Relaxed surfaces of NaSmW2O8 (I-4)

Miller indices refer to the conventional cell with roughly a = 5.2 Å, c = 11.4 Å. A slab's termination, or an adsorbate's site, needn't be the most stable one. Unless it was free, the lattice is the bulk crystal's, which may come from another functional.

A (112) slab (4 Na, 32 O, 4 Sm and 8 W atoms), relaxed in r2SCAN+rVV10 with the first 22 atoms held:
48
Lattice="6.7368 0 0 0 7.3987 0 0 0 28.2561" pbc="T T F"
O 2.015 1.445 11.763
O 4.305 7.074 11.927
O 1.659 5.953 12.306
W 2.674 0 12.585
W 6.042 1.85 12.585
Na 2.674 3.699 12.585
Sm 6.042 5.549 12.585
O 0.263 3.335 12.858
O 4.433 2.147 13.304
O 6.674 0.365 13.355
O 4.032 5.252 13.913
O 2.717 0.325 14.343
O 6.721 5.145 14.855
O 2.273 3.375 15.019
O 6.364 2.254 15.398
Na 0.643 0 15.677
Sm 4.011 1.85 15.677
W 0.643 3.699 15.677
W 4.011 5.549 15.677
O 4.969 7.034 15.95
O 4.642 4.064 16.447
O 2.401 5.846 16.396
O 1.062 5.41 7.782
O 4.113 5.044 8.673
O 6.344 3.226 8.808
O 3.67 2.205 9.102
W 4.727 3.624 9.477
W 1.324 5.598 9.46
Na 4.568 7.258 9.529
Sm 1.406 1.977 9.614
O 2.228 7.164 9.627
O 1.983 4.072 10.237
O 6.466 5.946 10.218
O 6.087 1.5 10.829
O 4.8 3.971 11.254
O 1.999 1.574 16.996
O 0.681 4.06 17.427
O 4.553 1.447 17.98
O 0.196 6.833 18.141
O 4.302 5.914 18.492
Na 5.191 3.559 18.688
Sm 2.062 5.596 18.656
W 1.877 1.855 18.773
W 5.335 7.398 18.777
O 0.186 2.015 19.205
O 2.699 3.395 19.288
O 2.435 0.363 19.585
O 5.408 0.099 20.482

A (100) slab (4 Na, 32 O, 4 Sm and 8 W atoms), relaxed in r2SCAN+rVV10 with the first 16 atoms held:
48
Lattice="5.2317 0 0 0 11.2605 0 0 0 25.8284" pbc="T T F"
Na 2.616 0 11.606
Sm 0 2.815 11.606
W 2.616 5.63 11.606
W 0 8.445 11.606
O 1.364 4.629 12.399
O 3.971 9.396 12.446
O 3.408 6.632 12.858
O 0.84 7.495 12.867
O 4.439 1.001 12.97
O 1.776 1.865 12.962
O 3.876 3.766 13.382
O 1.252 10.259 13.43
W 0 0 14.222
W 2.616 2.815 14.222
Na 0 5.63 14.222
Sm 2.616 8.445 14.222
O 4.225 0.992 7.975
O 1.595 1.311 8.014
O 3.421 3.723 8.019
O 1.079 9.932 8.146
W 0.13 0.063 8.914
W 2.532 2.536 8.95
Na 5.042 5.122 8.973
Sm 2.593 8.67 9.232
O 1.224 3.549 9.708
O 4.083 10.187 9.715
O 1.904 6.625 10.269
O 4.49 7.493 10.279
O 0.716 0.843 10.426
O 3.418 1.966 10.411
O 3.887 4.659 10.853
O 1.348 9.396 10.889
O 1.268 3.765 14.939
O 3.961 10.289 14.975
O 1.9 6.473 15.402
O 4.43 7.597 15.418
O 3.358 1.863 15.55
O 0.711 0.994 15.559
O 3.765 4.557 16.114
O 1.392 9.179 16.12
Sm 0.023 3.04 16.596
W 2.486 5.693 16.915
W 0.084 8.167 16.879
Na 2.806 10.752 16.856
O 1.537 4.302 17.682
O 1.021 6.941 17.815
O 4.427 9.354 17.809
O 3.622 6.622 17.853

A (114) slab (5 Na, 40 O, 5 Sm and 10 W atoms), relaxed in r2SCAN+rVV10 with the first 28 atoms held:
60
Lattice="7.3987 0 0 3.6994 9.2974 0 0 0 28.8691" pbc="T T F"
O 8.844 5.954 12.146
O 2.147 1.305 12.21
O 4.064 4.455 12.202
O 10.773 9.219 12.178
O 7.034 3.981 12.563
Na 3.699 6.819 12.746
W 7.399 6.819 12.746
O 7.724 8.576 12.668
W 1.85 0.698 13.866
Sm 5.549 0.698 13.866
O 2.254 3.527 13.993
O 5.252 8.238 14.009
O 7.763 1.511 14.443
O 5.145 3.01 14.386
O 7.074 6.275 14.418
O 9.546 7.658 14.451
O 3.335 1.037 14.803
O 4.024 5.632 14.908
W 3.699 3.875 14.986
Na 7.399 3.875 14.986
Sm 5.549 7.052 16.107
W 9.248 7.052 16.107
O 5.953 0.583 16.233
O 8.951 5.294 16.249
O 1.445 0.066 16.626
O 3.375 3.331 16.659
O 5.846 4.714 16.691
O 7.763 7.864 16.683
O 3.372 6.436 7.988
O 7.948 6.984 9.244
W 9.665 6.322 9.363
Sm 5.559 6.647 9.418
O 6.18 0.022 9.497
O 2.115 4.589 9.67
O 5.331 8.894 9.847
O 5.67 4.354 9.924
O 7.733 2.207 10.441
Na 3.955 0.239 10.467
W 7.537 0.431 10.519
O 3.477 6.897 10.549
O 5.115 1.957 11.605
W 5.536 3.686 11.582
O 6.024 6.511 11.633
Sm 1.767 3.597 11.757
O 3.344 7.346 17.012
Na 3.842 0.905 17.293
W 7.411 0.932 17.296
O 8.041 2.627 17.304
O 5.482 2.361 18.244
Sm 1.822 4.315 18.347
W 5.572 4.099 18.369
O 5.798 6.816 18.418
O 7.27 0.28 18.891
O 8.887 6.488 18.89
O 3.999 4.646 19.103
O 7.062 4.411 19.309
O 7.445 9.054 19.254
Na 3.694 7.29 19.373
W 7.285 7.325 19.385
O 6.945 7.004 21.034

A (123) slab (6 Na, 48 O, 6 Sm and 12 W atoms), relaxed in r2SCAN+rVV10 with the first 32 atoms held:
72
Lattice="6.7368 0 0 -2.0314 11.5207 0 0 0 29.1968" pbc="T T F"
O 3.689 3.126 12.226
O -1.116 10.919 12.229
W 2.674 1.659 12.346
O -0.715 7.765 12.475
O 0.599 5.268 12.725
W 4.011 11.398 12.842
O 1.043 2.149 12.892
O 3.053 9.894 12.977
Na 0.643 9.616 13.338
O 3.333 0.488 13.525
O 3.38 5.495 13.687
Sm 4.011 7.835 13.835
O 5.621 3.791 14.214
O 1.658 7.52 14.211
W 0.643 6.053 14.331
O 6.021 0.637 14.461
O -1.432 9.661 14.71
W 4.011 4.271 14.827
O -0.988 6.542 14.878
O 3.053 2.767 14.963
Na 0.643 2.489 15.324
O 1.301 4.881 15.51
O 1.349 9.888 15.672
Sm 4.011 0.707 15.82
O 1.658 0.392 16.197
O 3.59 8.185 16.2
W -1.389 10.446 16.317
O 3.99 5.031 16.446
O 5.305 2.534 16.696
W 1.98 8.664 16.813
O 1.022 7.16 16.948
O 3.717 10.936 16.863
O 0.881 3.312 7.512
O 3.261 2.244 8.556
O 0.629 0.783 8.792
W 1.524 2.402 8.806
O 2.59 8.233 8.759
Na 4.919 0.828 9.266
O -1.212 8.186 9.651
Sm -0.791 10.475 9.985
O 3.702 10.259 10.291
O 1.085 3.312 10.356
W 2.666 8.753 10.383
O 1.052 6.731 10.458
O 2.614 0.84 10.773
O 5.255 5.388 10.804
W -0.632 6.99 10.842
O 1.077 9.475 10.86
Na 2.716 5.256 11.207
O 3.431 7.559 11.543
O 5.438 1.115 11.691
Sm 6.082 3.477 11.852
Na 5.369 6.788 17.154
O -0.737 9.231 17.493
O 1.371 2.795 17.729
Sm 1.98 5.023 17.768
O 3.548 0.89 18.246
W 5.401 3.379 18.295
O -0.338 4.899 18.27
O 1.974 9.411 18.445
O 3.754 3.809 18.807
W 2.002 1.549 18.893
O 2.869 6.742 19.058
O -0.977 11.513 19.163
Na 3.431 11.482 19.186
O 6.038 2.234 19.458
Sm -0.144 9.516 19.667
O 4.474 8.963 20.19
O 2.289 2.152 20.463
W 3.063 7.833 20.48
O 1.506 8.642 20.959
O 3.514 6.843 21.789
